Relaxed structures from a DFT study of these cases:
- a single Cu adatom on bare monoclinic HfO2(-111)
- a 2-atom Cu cluster on bare monoclinic HfO2(-111)
- a 3-atom Cu cluster on bare monoclinic HfO2(-111)
- a 4-atom Cu cluster on bare monoclinic HfO2(-111)
- a 5-atom Cu cluster on bare monoclinic HfO2(-111)
- a 6-atom Cu cluster on bare monoclinic HfO2(-111)

They can include metastable forms and reference structures, such as a clean host or a free molecule. Learned potentials proposed many of the starting structures, and made any amorphous part.

A slab (CuHf36O72, net moment 1 μB), relaxed in r2SCAN+rVV10 with the first 36 atoms held:
109
Lattice="11.8704 0 0 -4.9449 11.0328 0 0 0 27.3" pbc="T T F"
O 7.924 3.174 2
O 2.319 6.852 2
O -3.286 10.529 2
O 10.59 0.416 2.448
O 4.985 4.093 2.448
O -0.62 7.771 2.448
O 4.385 0.5 2.553
O -1.22 4.177 2.553
O 5.045 7.855 2.553
O 8.164 0.628 2.949
Hf 9.442 2.306 2.904
O 2.559 4.306 2.949
Hf 3.837 5.984 2.904
O -3.046 7.983 2.949
Hf -1.768 9.662 2.904
O 1.771 1.988 3.136
O 8.036 5.665 3.136
O 2.431 9.343 3.136
Hf 3.79 2.556 3.16
Hf -1.815 6.234 3.16
Hf 4.451 9.911 3.16
Hf 6.25 0.095 3.445
Hf 0.579 0.316 3.425
Hf 0.645 3.772 3.445
Hf 6.844 3.994 3.425
Hf 6.91 7.45 3.445
Hf 1.239 7.671 3.425
O 5.826 2.098 3.943
O 0.221 5.776 3.943
O 6.486 9.454 3.943
O -0.571 2.208 4.154
O 5.695 5.886 4.154
O 0.09 9.564 4.154
O 8.513 3.06 4.492
O 2.908 6.738 4.492
O -2.697 10.416 4.492
O 3.737 2.906 5.131
O -1.866 6.572 5.131
O 4.405 10.256 5.129
O 6.633 0.18 5.498
O 1.034 3.858 5.501
O 7.297 7.536 5.498
O 0.231 0.265 5.737
O 6.496 3.945 5.735
O 0.887 7.616 5.736
Hf 5.474 2.036 6.048
Hf -0.115 5.7 6.033
Hf 6.148 9.382 6.033
O 4.214 0.427 6.186
O -1.388 4.109 6.198
O 4.872 7.79 6.178
Hf -0.281 2.246 6.276
Hf 5.972 5.921 6.273
Hf 0.374 9.601 6.271
Hf 8.544 3.531 6.492
Hf 2.933 7.221 6.492
Hf -2.669 10.899 6.502
O 9.648 1.672 6.583
O 4.041 5.359 6.604
O -1.571 9.029 6.576
Hf 8.372 0.076 6.734
Hf -2.834 7.441 6.735
Hf 2.785 3.744 6.767
O 8.026 5.516 7.047
O 2.416 9.2 7.032
O 1.757 1.842 7.053
O 7.235 1.914 7.26
O 1.619 5.596 7.281
O -3.99 9.274 7.278
O -1.1 6.554 7.648
O 4.492 2.864 7.652
O 5.171 10.225 7.653
O -0.25 2.739 8.283
O 6.035 6.481 8.269
O 0.4 10.091 8.277
O 8.845 3.586 8.62
O 3.217 7.275 8.61
O -2.39 10.924 8.619
O 8.03 0.011 8.824
O -3.181 7.361 8.831
O 2.438 3.689 8.873
Hf 7.594 2.012 9.312
Hf 7.704 5.448 9.268
Hf 1.981 5.703 9.327
Hf 2.057 9.159 9.338
Hf -3.606 9.365 9.331
Hf 1.41 1.788 9.351
O 6.465 3.814 9.375
O 0.212 0.115 9.615
Hf -1.15 6.911 9.618
O 0.867 7.484 9.613
Hf 5.122 10.595 9.619
Hf 4.451 3.219 9.703
O 5.697 1.481 9.822
Hf 5.038 7.186 9.831
Hf -1.186 3.474 9.877
O 0.076 5.165 9.853
O 6.367 8.822 9.892
Hf -0.534 10.837 9.876
O 9.472 1.605 10.206
O 3.834 5.371 10.22
O -1.744 8.959 10.224
O 3.258 1.65 10.334
O -2.358 5.372 10.316
O 3.928 9.05 10.307
O 0.324 2.599 10.779
O 6.527 6.174 10.792
O 0.988 9.967 10.772
Cu 5.813 4.611 11.713

A slab (CuHf36O72, net moment 1 μB), relaxed in r2SCAN+rVV10 with the first 36 atoms held:
109
Lattice="11.8704 0 0 -4.9449 11.0328 0 0 0 27.3" pbc="T T F"
O 7.924 3.174 2
O 2.319 6.852 2
O -3.286 10.529 2
O 10.59 0.416 2.448
O 4.985 4.093 2.448
O -0.62 7.771 2.448
O 4.385 0.5 2.553
O -1.22 4.177 2.553
O 5.045 7.855 2.553
O 8.164 0.628 2.949
Hf 9.442 2.306 2.904
O 2.559 4.306 2.949
Hf 3.837 5.984 2.904
O -3.046 7.983 2.949
Hf -1.768 9.662 2.904
O 1.771 1.988 3.136
O 8.036 5.665 3.136
O 2.431 9.343 3.136
Hf 3.79 2.556 3.16
Hf -1.815 6.234 3.16
Hf 4.451 9.911 3.16
Hf 6.25 0.095 3.445
Hf 0.579 0.316 3.425
Hf 0.645 3.772 3.445
Hf 6.844 3.994 3.425
Hf 6.91 7.45 3.445
Hf 1.239 7.671 3.425
O 5.826 2.098 3.943
O 0.221 5.776 3.943
O 6.486 9.454 3.943
O -0.571 2.208 4.154
O 5.695 5.886 4.154
O 0.09 9.564 4.154
O 8.513 3.06 4.492
O 2.908 6.738 4.492
O -2.697 10.416 4.492
O 3.731 2.882 5.127
O -1.872 6.56 5.135
O 4.393 10.244 5.132
O 6.633 0.167 5.499
O 1.026 3.861 5.494
O 7.296 7.53 5.5
O 0.227 0.26 5.733
O 6.492 3.942 5.729
O 0.889 7.617 5.73
Hf 5.495 2.024 6.04
Hf -0.125 5.697 6.035
Hf 6.142 9.381 6.034
O 4.225 0.426 6.247
O -1.392 4.106 6.222
O 4.879 7.784 6.215
Hf -0.281 2.24 6.274
Hf 5.98 5.913 6.277
Hf 0.369 9.587 6.277
Hf 8.53 3.521 6.514
Hf 2.934 7.21 6.488
O -1.582 9.021 6.547
Hf -2.675 10.886 6.493
O 9.652 1.671 6.573
O 4.027 5.362 6.557
Hf 8.371 0.096 6.746
Hf 2.765 3.759 6.735
Hf -2.841 7.424 6.748
O 1.77 1.834 7.038
O 8.027 5.505 7.055
O 2.423 9.192 7.058
O 7.228 1.917 7.27
O 1.613 5.6 7.282
O -3.992 9.269 7.283
O 4.517 2.949 7.607
O -1.077 6.583 7.649
O 5.178 10.247 7.641
O -0.243 2.719 8.279
O 5.989 6.344 8.299
O 0.357 9.923 8.313
O 3.197 7.258 8.619
O -2.384 10.908 8.617
O 8.795 3.551 8.655
O 2.431 3.674 8.832
O -3.184 7.34 8.839
O 3.08 11.016 8.825
Hf 1.999 5.681 9.337
Hf 2.099 9.096 9.301
Hf -3.614 9.341 9.335
Hf 1.399 1.783 9.353
Hf 7.605 1.973 9.421
Hf 7.666 5.427 9.362
O 5.597 1.411 9.524
O 0.23 0.098 9.64
Hf 4.456 3.197 9.586
Hf -1.143 6.891 9.624
Hf 5.127 10.573 9.613
O 6.467 3.747 9.717
O 0.892 7.473 9.734
O 0.085 5.148 9.8
O 6.351 8.81 9.826
Hf -0.589 10.823 9.823
Hf -1.192 3.46 9.863
Hf 5.076 7.125 9.887
O 9.582 1.571 10.143
O 3.858 5.29 10.221
O -1.745 8.951 10.238
O 3.265 1.667 10.338
O -2.334 5.356 10.328
O 3.921 9.024 10.329
O 0.342 2.616 10.775
O 6.596 6.272 10.785
O 1.026 10.036 10.814
Cu 6.912 0.428 11.629

A slab (CuHf36O72, net moment 1 μB), relaxed in PBEsol with the first 36 atoms held:
109
Lattice="11.8704 0 0 -4.9449 11.0328 0 0 0 27.3" pbc="T T F"
O 7.924 3.174 2
O 2.319 6.852 2
O -3.286 10.529 2
O 10.59 0.416 2.448
O 4.985 4.093 2.448
O -0.62 7.771 2.448
O 4.385 0.5 2.553
O -1.22 4.177 2.553
O 5.045 7.855 2.553
O 8.164 0.628 2.949
Hf 9.442 2.306 2.904
O 2.559 4.306 2.949
Hf 3.837 5.984 2.904
O -3.046 7.983 2.949
Hf -1.768 9.662 2.904
O 1.771 1.988 3.136
O 8.036 5.665 3.136
O 2.431 9.343 3.136
Hf 3.79 2.556 3.16
Hf -1.815 6.234 3.16
Hf 4.451 9.911 3.16
Hf 6.25 0.095 3.445
Hf 0.579 0.316 3.425
Hf 0.645 3.772 3.445
Hf 6.844 3.994 3.425
Hf 6.91 7.45 3.445
Hf 1.239 7.671 3.425
O 5.826 2.098 3.943
O 0.221 5.776 3.943
O 6.486 9.454 3.943
O -0.571 2.208 4.154
O 5.695 5.886 4.154
O 0.09 9.564 4.154
O 8.513 3.06 4.492
O 2.908 6.738 4.492
O -2.697 10.416 4.492
O 3.73 2.882 5.126
O -1.873 6.558 5.134
O 4.393 10.241 5.131
O 6.629 0.168 5.497
O 1.024 3.862 5.493
O 7.293 7.532 5.499
O 0.229 0.258 5.73
O 6.494 3.94 5.726
O 0.891 7.616 5.727
Hf 5.492 2.02 6.033
Hf -0.129 5.692 6.028
Hf 6.139 9.377 6.028
O 4.222 0.424 6.24
O -1.395 4.104 6.218
O 4.876 7.782 6.211
Hf -0.279 2.242 6.27
Hf 5.981 5.914 6.273
Hf 0.371 9.588 6.274
Hf 8.525 3.518 6.513
Hf 2.929 7.208 6.487
O -1.581 9.021 6.548
Hf -2.679 10.884 6.493
O 9.653 1.672 6.574
O 4.028 5.362 6.56
Hf 8.372 0.098 6.746
Hf 2.765 3.761 6.738
Hf -2.84 7.426 6.75
O 1.764 1.833 7.037
O 8.021 5.504 7.054
O 2.417 9.191 7.058
O 7.227 1.914 7.265
O 1.614 5.598 7.277
O -3.991 9.266 7.279
O 4.512 2.939 7.604
O -1.08 6.579 7.644
O 5.178 10.248 7.636
O -0.243 2.728 8.274
O 5.994 6.357 8.292
O 0.359 9.941 8.308
O 3.193 7.262 8.618
O -2.386 10.91 8.617
O 8.793 3.553 8.653
O 2.43 3.675 8.831
O -3.185 7.34 8.837
O 3.081 11.018 8.818
Hf 1.397 1.781 9.345
Hf 2 5.685 9.332
Hf 2.098 9.096 9.294
Hf -3.612 9.343 9.33
Hf 7.608 1.974 9.415
Hf 7.665 5.425 9.354
O 5.599 1.416 9.536
O 0.226 0.098 9.63
Hf 4.454 3.198 9.58
Hf -1.145 6.889 9.616
Hf 5.124 10.574 9.607
O 6.466 3.745 9.714
O 0.887 7.474 9.72
O 0.087 5.151 9.815
O 6.353 8.816 9.839
Hf -0.587 10.825 9.823
Hf -1.189 3.459 9.859
Hf 5.079 7.126 9.88
O 9.577 1.571 10.15
O 3.857 5.292 10.21
O -1.745 8.949 10.225
O 3.263 1.67 10.326
O -2.334 5.355 10.316
O 3.924 9.021 10.312
O 0.334 2.603 10.77
O 6.591 6.263 10.78
O 1.017 10.02 10.815
Cu 6.918 0.415 11.604

A slab (CuHf36O72, net moment 1 μB), relaxed in rev-vdW-DF2 with the first 36 atoms held:
109
Lattice="11.8704 0 0 -4.9449 11.0328 0 0 0 27.3" pbc="T T F"
O 7.924 3.174 2
O 2.319 6.852 2
O -3.286 10.529 2
O 10.59 0.416 2.448
O 4.985 4.093 2.448
O -0.62 7.771 2.448
O 4.385 0.5 2.553
O -1.22 4.177 2.553
O 5.045 7.855 2.553
O 8.164 0.628 2.949
Hf 9.442 2.306 2.904
O 2.559 4.306 2.949
Hf 3.837 5.984 2.904
O -3.046 7.983 2.949
Hf -1.768 9.662 2.904
O 1.771 1.988 3.136
O 8.036 5.665 3.136
O 2.431 9.343 3.136
Hf 3.79 2.556 3.16
Hf -1.815 6.234 3.16
Hf 4.451 9.911 3.16
Hf 6.25 0.095 3.445
Hf 0.579 0.316 3.425
Hf 0.645 3.772 3.445
Hf 6.844 3.994 3.425
Hf 6.91 7.45 3.445
Hf 1.239 7.671 3.425
O 5.826 2.098 3.943
O 0.221 5.776 3.943
O 6.486 9.454 3.943
O -0.571 2.208 4.154
O 5.695 5.886 4.154
O 0.09 9.564 4.154
O 8.513 3.06 4.492
O 2.908 6.738 4.492
O -2.697 10.416 4.492
O 3.726 2.882 5.141
O -1.878 6.558 5.149
O 4.388 10.243 5.147
O 6.635 0.169 5.511
O 1.027 3.863 5.507
O 7.298 7.532 5.514
O 6.49 3.939 5.747
O 0.886 7.614 5.748
O 0.225 0.256 5.75
Hf -0.128 5.696 6.05
Hf 6.139 9.379 6.049
Hf 5.492 2.022 6.054
O -1.396 4.103 6.243
O 4.874 7.781 6.234
O 4.22 0.423 6.263
Hf -0.28 2.242 6.296
Hf 5.981 5.915 6.299
Hf 0.37 9.589 6.299
Hf 8.522 3.513 6.536
Hf 2.926 7.203 6.508
Hf -2.682 10.879 6.515
O 9.651 1.665 6.593
O 4.025 5.357 6.577
O -1.584 9.015 6.567
Hf 8.369 0.088 6.777
Hf 2.763 3.752 6.765
Hf -2.842 7.416 6.779
O 1.763 1.83 7.067
O 8.02 5.5 7.085
O 2.415 9.188 7.088
O 7.22 1.909 7.304
O 1.606 5.593 7.317
O -3.998 9.26 7.319
O 4.522 2.947 7.642
O -1.073 6.575 7.688
O 5.181 10.237 7.679
O -0.253 2.712 8.322
O 5.98 6.337 8.341
O 0.345 9.914 8.353
O 8.793 3.545 8.691
O 3.196 7.256 8.653
O -2.383 10.905 8.653
O 2.429 3.667 8.874
O -3.186 7.33 8.883
O 3.081 11.008 8.869
Hf 1.396 1.777 9.405
Hf 7.661 5.42 9.414
Hf 1.996 5.677 9.385
Hf 2.095 9.091 9.351
Hf -3.616 9.335 9.383
Hf 7.6 1.964 9.472
O 5.59 1.401 9.563
Hf 4.45 3.188 9.634
O 0.225 0.092 9.693
Hf -1.148 6.881 9.676
Hf 5.122 10.563 9.664
O 6.464 3.739 9.786
O 0.887 7.468 9.793
Hf -1.2 3.449 9.922
O 0.082 5.138 9.86
Hf 5.068 7.115 9.946
O 6.35 8.802 9.891
Hf -0.595 10.813 9.884
O 9.569 1.563 10.22
O 3.848 5.285 10.287
O -1.754 8.944 10.304
O 3.26 1.659 10.406
O -2.341 5.345 10.396
O 3.915 9.013 10.393
O 0.341 2.605 10.84
O 6.595 6.262 10.851
O 1.027 10.027 10.88
Cu 6.917 0.433 11.728

A slab (Cu2Hf36O72), relaxed in r2SCAN+rVV10 with the first 36 atoms held:
110
Lattice="11.8704 0 0 -4.9449 11.0328 0 0 0 27.3" pbc="T T F"
O 7.924 3.174 2
O 2.319 6.852 2
O -3.286 10.529 2
O 10.59 0.416 2.448
O 4.985 4.093 2.448
O -0.62 7.771 2.448
O 4.385 0.5 2.553
O -1.22 4.177 2.553
O 5.045 7.855 2.553
O 8.164 0.628 2.949
Hf 9.442 2.306 2.904
O 2.559 4.306 2.949
Hf 3.837 5.984 2.904
O -3.046 7.983 2.949
Hf -1.768 9.662 2.904
O 1.771 1.988 3.136
O 8.036 5.665 3.136
O 2.431 9.343 3.136
Hf 3.79 2.556 3.16
Hf -1.815 6.234 3.16
Hf 4.451 9.911 3.16
Hf 6.25 0.095 3.445
Hf 0.579 0.316 3.425
Hf 0.645 3.772 3.445
Hf 6.844 3.994 3.425
Hf 6.91 7.45 3.445
Hf 1.239 7.671 3.425
O 5.826 2.098 3.943
O 0.221 5.776 3.943
O 6.486 9.454 3.943
O -0.571 2.208 4.154
O 5.695 5.886 4.154
O 0.09 9.564 4.154
O 8.513 3.06 4.492
O 2.908 6.738 4.492
O -2.697 10.416 4.492
O 3.731 2.888 5.124
O -1.87 6.562 5.135
O 4.393 10.252 5.133
O 6.635 0.165 5.499
O 1.026 3.861 5.494
O 7.298 7.531 5.5
O 0.227 0.26 5.733
O 6.491 3.945 5.73
O 0.892 7.62 5.731
Hf 5.499 2.023 6.04
Hf -0.125 5.696 6.034
Hf 6.14 9.382 6.031
O 4.226 0.424 6.238
O -1.392 4.107 6.218
O 4.875 7.786 6.197
Hf -0.281 2.241 6.273
Hf 5.98 5.915 6.276
Hf 0.371 9.588 6.277
Hf 8.528 3.518 6.514
Hf 2.936 7.214 6.488
O -1.579 9.021 6.549
Hf -2.673 10.888 6.492
O 9.656 1.671 6.576
O 4.031 5.363 6.571
Hf 2.764 3.759 6.73
Hf -2.838 7.427 6.745
Hf 8.369 0.101 6.754
O 1.769 1.834 7.036
O 8.028 5.505 7.055
O 2.425 9.195 7.064
O 7.232 1.922 7.26
O 1.614 5.604 7.28
O -3.991 9.27 7.282
O 4.5 2.929 7.599
O -1.073 6.583 7.65
O 5.175 10.239 7.641
O -0.231 2.737 8.275
O 6.006 6.398 8.288
O 0.362 9.93 8.314
O 3.204 7.265 8.62
O -2.372 10.907 8.613
O 8.808 3.552 8.66
O 2.433 3.678 8.831
O -3.173 7.345 8.838
O 3.077 11.028 8.84
Hf 1.405 1.785 9.348
Hf 7.677 5.438 9.341
Hf 2.004 5.685 9.333
Hf 2.108 9.102 9.303
Hf -3.606 9.343 9.333
Hf 7.614 1.992 9.445
O 5.608 1.418 9.53
O 0.24 0.1 9.622
Hf 4.453 3.203 9.572
O 6.442 3.785 9.593
Hf -1.134 6.894 9.624
Hf 5.139 10.573 9.608
O 0.897 7.479 9.729
O 0.093 5.153 9.81
Hf -0.587 10.827 9.821
Hf -1.183 3.461 9.861
Hf 5.085 7.131 9.886
O 6.368 8.814 9.855
O 9.616 1.552 10.116
O 3.864 5.294 10.214
O -1.737 8.956 10.237
O 3.267 1.663 10.333
O -2.33 5.36 10.331
O 3.927 9.028 10.331
O 0.35 2.614 10.774
O 6.597 6.25 10.782
O 1.029 10.031 10.825
Cu 6.766 0.483 11.645
Cu 7.494 2.525 12.185

A slab (Cu2Hf36O72), relaxed in r2SCAN+rVV10 with the first 36 atoms held:
110
Lattice="11.8704 0 0 -4.9449 11.0328 0 0 0 27.3" pbc="T T F"
O 7.924 3.174 2
O 2.319 6.852 2
O -3.286 10.529 2
O 10.59 0.416 2.448
O 4.985 4.093 2.448
O -0.62 7.771 2.448
O 4.385 0.5 2.553
O -1.22 4.177 2.553
O 5.045 7.855 2.553
O 8.164 0.628 2.949
Hf 9.442 2.306 2.904
O 2.559 4.306 2.949
Hf 3.837 5.984 2.904
O -3.046 7.983 2.949
Hf -1.768 9.662 2.904
O 1.771 1.988 3.136
O 8.036 5.665 3.136
O 2.431 9.343 3.136
Hf 3.79 2.556 3.16
Hf -1.815 6.234 3.16
Hf 4.451 9.911 3.16
Hf 6.25 0.095 3.445
Hf 0.579 0.316 3.425
Hf 0.645 3.772 3.445
Hf 6.844 3.994 3.425
Hf 6.91 7.45 3.445
Hf 1.239 7.671 3.425
O 5.826 2.098 3.943
O 0.221 5.776 3.943
O 6.486 9.454 3.943
O -0.571 2.208 4.154
O 5.695 5.886 4.154
O 0.09 9.564 4.154
O 8.513 3.06 4.492
O 2.908 6.738 4.492
O -2.697 10.416 4.492
O 3.74 2.915 5.118
O -1.862 6.582 5.126
O 4.397 10.259 5.136
O 6.643 0.172 5.497
O 1.028 3.864 5.495
O 7.3 7.539 5.496
O 0.223 0.268 5.734
O 6.49 3.944 5.734
O 0.895 7.629 5.73
Hf 5.492 2.02 6.033
Hf -0.118 5.706 6.028
Hf 6.142 9.386 6.033
O 4.21 0.427 6.154
O -1.393 4.112 6.196
O 4.874 7.784 6.167
Hf -0.288 2.249 6.283
Hf 5.98 5.919 6.277
Hf 0.376 9.604 6.272
Hf 8.535 3.518 6.496
Hf 2.942 7.229 6.499
Hf -2.671 10.91 6.497
O 9.651 1.669 6.584
O 4.057 5.348 6.618
O -1.563 9.038 6.587
Hf 2.763 3.755 6.724
Hf -2.833 7.455 6.725
Hf 8.369 0.09 6.761
O 1.747 1.85 7.039
O 8.046 5.511 7.029
O 2.426 9.199 7.066
O 7.228 1.917 7.26
O 1.625 5.617 7.27
O -3.991 9.288 7.275
O 4.434 2.802 7.61
O -1.079 6.58 7.627
O 5.174 10.221 7.663
O -0.262 2.744 8.298
O 6.075 6.517 8.275
O 0.416 10.141 8.271
O 8.872 3.569 8.639
O 3.281 7.248 8.62
O -2.378 10.936 8.609
O 2.427 3.703 8.825
O -3.167 7.377 8.811
O 8.049 0.053 8.858
O 6.395 3.855 9.182
Hf 7.744 5.434 9.24
Hf 2.028 5.704 9.315
Hf 2.086 9.184 9.349
Hf -3.59 9.367 9.325
Hf 1.401 1.8 9.35
Hf 7.587 2.058 9.389
O 0.227 0.111 9.624
Hf 4.451 3.252 9.562
Hf -1.109 6.962 9.585
O 0.914 7.506 9.587
Hf 5.145 10.566 9.635
O 5.69 1.541 9.857
Hf -1.164 3.543 9.9
O 0.128 5.193 9.852
Hf 5.095 7.137 9.863
O 6.401 8.8 9.935
Hf -0.53 10.872 9.86
O 3.892 5.29 10.216
O -1.719 8.984 10.208
O 9.544 1.524 10.306
O 3.261 1.694 10.307
O -2.284 5.446 10.264
O 3.945 9.027 10.322
O 0.345 2.632 10.786
O 6.588 6.094 10.812
O 0.993 9.997 10.764
Cu 7.248 4.471 11.717
Cu 8.582 2.635 11.771

A slab (Cu2Hf36O72), relaxed in r2SCAN+rVV10 with the first 36 atoms held:
110
Lattice="11.8704 0 0 -4.9449 11.0328 0 0 0 27.3" pbc="T T F"
O 7.924 3.174 2
O 2.319 6.852 2
O -3.286 10.529 2
O 10.59 0.416 2.448
O 4.985 4.093 2.448
O -0.62 7.771 2.448
O 4.385 0.5 2.553
O -1.22 4.177 2.553
O 5.045 7.855 2.553
O 8.164 0.628 2.949
Hf 9.442 2.306 2.904
O 2.559 4.306 2.949
Hf 3.837 5.984 2.904
O -3.046 7.983 2.949
Hf -1.768 9.662 2.904
O 1.771 1.988 3.136
O 8.036 5.665 3.136
O 2.431 9.343 3.136
Hf 3.79 2.556 3.16
Hf -1.815 6.234 3.16
Hf 4.451 9.911 3.16
Hf 6.25 0.095 3.445
Hf 0.579 0.316 3.425
Hf 0.645 3.772 3.445
Hf 6.844 3.994 3.425
Hf 6.91 7.45 3.445
Hf 1.239 7.671 3.425
O 5.826 2.098 3.943
O 0.221 5.776 3.943
O 6.486 9.454 3.943
O -0.571 2.208 4.154
O 5.695 5.886 4.154
O 0.09 9.564 4.154
O 8.513 3.06 4.492
O 2.908 6.738 4.492
O -2.697 10.416 4.492
O 3.736 2.886 5.133
O -1.872 6.575 5.134
O 4.393 10.245 5.125
O 6.631 0.184 5.493
O 1.031 3.85 5.5
O 7.296 7.521 5.498
O 0.227 0.265 5.732
O 6.498 3.945 5.732
O 0.887 7.617 5.732
Hf 5.48 2.019 6.033
Hf -0.124 5.703 6.029
Hf 6.157 9.378 6.04
O 4.21 0.43 6.219
O -1.387 4.108 6.202
O 4.884 7.782 6.231
Hf -0.285 2.234 6.276
Hf 5.976 5.913 6.277
Hf 0.38 9.597 6.27
Hf 8.541 3.54 6.489
Hf 2.932 7.213 6.49
Hf -2.682 10.871 6.521
O 9.635 1.685 6.566
O 4.028 5.344 6.556
O -1.553 9.025 6.584
Hf 8.371 0.083 6.731
Hf 2.765 3.748 6.743
Hf -2.841 7.456 6.756
O 2.43 9.19 7.035
O 1.765 1.822 7.059
O 8.03 5.523 7.07
O 7.22 1.926 7.276
O 1.614 5.594 7.276
O -3.986 9.27 7.266
O 4.528 2.902 7.647
O -1.086 6.56 7.643
O 5.168 10.286 7.609
O -0.266 2.692 8.291
O 5.977 6.291 8.305
O 0.437 10.107 8.267
O 8.81 3.586 8.615
O 3.224 7.232 8.61
O -2.41 10.892 8.671
O 8.039 0.007 8.828
O 2.423 3.669 8.831
O -3.16 7.366 8.85
Hf 7.614 2.014 9.327
Hf 7.7 5.436 9.315
Hf 1.997 5.666 9.325
Hf 1.407 1.755 9.354
Hf 2.061 9.147 9.351
Hf -3.629 9.339 9.456
Hf 4.466 3.235 9.616
Hf -1.118 6.873 9.61
O 0.901 7.456 9.637
O 6.262 8.779 9.57
Hf 5.107 10.565 9.584
O 0.184 0.092 9.656
O 6.5 3.809 9.697
O 5.706 1.498 9.816
O 0.095 5.134 9.833
Hf 5.008 7.15 9.823
Hf -0.504 10.861 9.846
Hf -1.187 3.445 9.884
O 9.469 1.618 10.217
O 3.856 5.276 10.229
O -1.516 8.941 10.155
O 3.281 1.696 10.315
O -2.339 5.337 10.323
O 3.918 9.027 10.332
O 0.336 2.591 10.78
O 6.571 6.312 10.82
O 1.018 9.998 10.77
Cu 7.459 7.713 11.725
Cu -2.58 8.95 11.883

A slab (Cu2Hf36O72), relaxed in PBEsol with the first 36 atoms held:
110
Lattice="11.8704 0 0 -4.9449 11.0328 0 0 0 27.3" pbc="T T F"
O 7.924 3.174 2
O 2.319 6.852 2
O -3.286 10.529 2
O 10.59 0.416 2.448
O 4.985 4.093 2.448
O -0.62 7.771 2.448
O 4.385 0.5 2.553
O -1.22 4.177 2.553
O 5.045 7.855 2.553
O 8.164 0.628 2.949
Hf 9.442 2.306 2.904
O 2.559 4.306 2.949
Hf 3.837 5.984 2.904
O -3.046 7.983 2.949
Hf -1.768 9.662 2.904
O 1.771 1.988 3.136
O 8.036 5.665 3.136
O 2.431 9.343 3.136
Hf 3.79 2.556 3.16
Hf -1.815 6.234 3.16
Hf 4.451 9.911 3.16
Hf 6.25 0.095 3.445
Hf 0.579 0.316 3.425
Hf 0.645 3.772 3.445
Hf 6.844 3.994 3.425
Hf 6.91 7.45 3.445
Hf 1.239 7.671 3.425
O 5.826 2.098 3.943
O 0.221 5.776 3.943
O 6.486 9.454 3.943
O -0.571 2.208 4.154
O 5.695 5.886 4.154
O 0.09 9.564 4.154
O 8.513 3.06 4.492
O 2.908 6.738 4.492
O -2.697 10.416 4.492
O 3.738 2.909 5.118
O -1.864 6.577 5.126
O 4.394 10.253 5.136
O 6.639 0.172 5.496
O 1.025 3.864 5.494
O 7.297 7.539 5.495
O 0.225 0.265 5.73
O 6.49 3.941 5.73
O 0.896 7.626 5.726
Hf 5.488 2.014 6.027
Hf -0.122 5.7 6.021
Hf 6.138 9.381 6.027
O 4.207 0.424 6.156
O -1.396 4.108 6.196
O 4.872 7.78 6.171
Hf -0.287 2.249 6.281
Hf 5.982 5.919 6.275
Hf 0.378 9.604 6.269
Hf 8.528 3.512 6.497
Hf 2.936 7.224 6.499
Hf -2.678 10.905 6.496
O 9.65 1.668 6.579
O 4.055 5.348 6.613
O -1.564 9.037 6.585
Hf 2.763 3.755 6.726
Hf -2.834 7.455 6.728
Hf 8.368 0.091 6.764
O 1.742 1.847 7.04
O 8.041 5.508 7.029
O 2.42 9.196 7.066
O 7.226 1.912 7.258
O 1.624 5.612 7.267
O -3.992 9.282 7.272
O 4.435 2.805 7.604
O -1.081 6.58 7.62
O 5.172 10.223 7.655
O -0.266 2.742 8.296
O 6.072 6.508 8.274
O 0.415 10.145 8.267
O 8.867 3.565 8.637
O 3.275 7.246 8.62
O -2.386 10.933 8.609
O 2.423 3.698 8.822
O -3.172 7.37 8.81
O 8.046 0.048 8.856
O 6.393 3.844 9.186
Hf 7.741 5.425 9.239
Hf 1.395 1.791 9.344
Hf 2.027 5.7 9.311
Hf 2.081 9.177 9.343
Hf -3.591 9.363 9.322
Hf 7.587 2.055 9.392
O 0.223 0.101 9.63
Hf 4.446 3.245 9.556
Hf -1.112 6.957 9.576
O 0.911 7.499 9.584
Hf 5.141 10.557 9.629
O 5.689 1.538 9.87
Hf -1.164 3.541 9.899
O 0.127 5.192 9.858
Hf 5.092 7.13 9.858
O 6.397 8.795 9.933
Hf -0.532 10.866 9.854
O 3.887 5.283 10.207
O -1.721 8.978 10.199
O 9.539 1.512 10.306
O 3.259 1.689 10.294
O -2.283 5.442 10.254
O 3.943 9.02 10.312
O 0.342 2.623 10.78
O 6.577 6.088 10.813
O 0.985 9.984 10.758
Cu 7.258 4.482 11.703
Cu 8.596 2.657 11.751
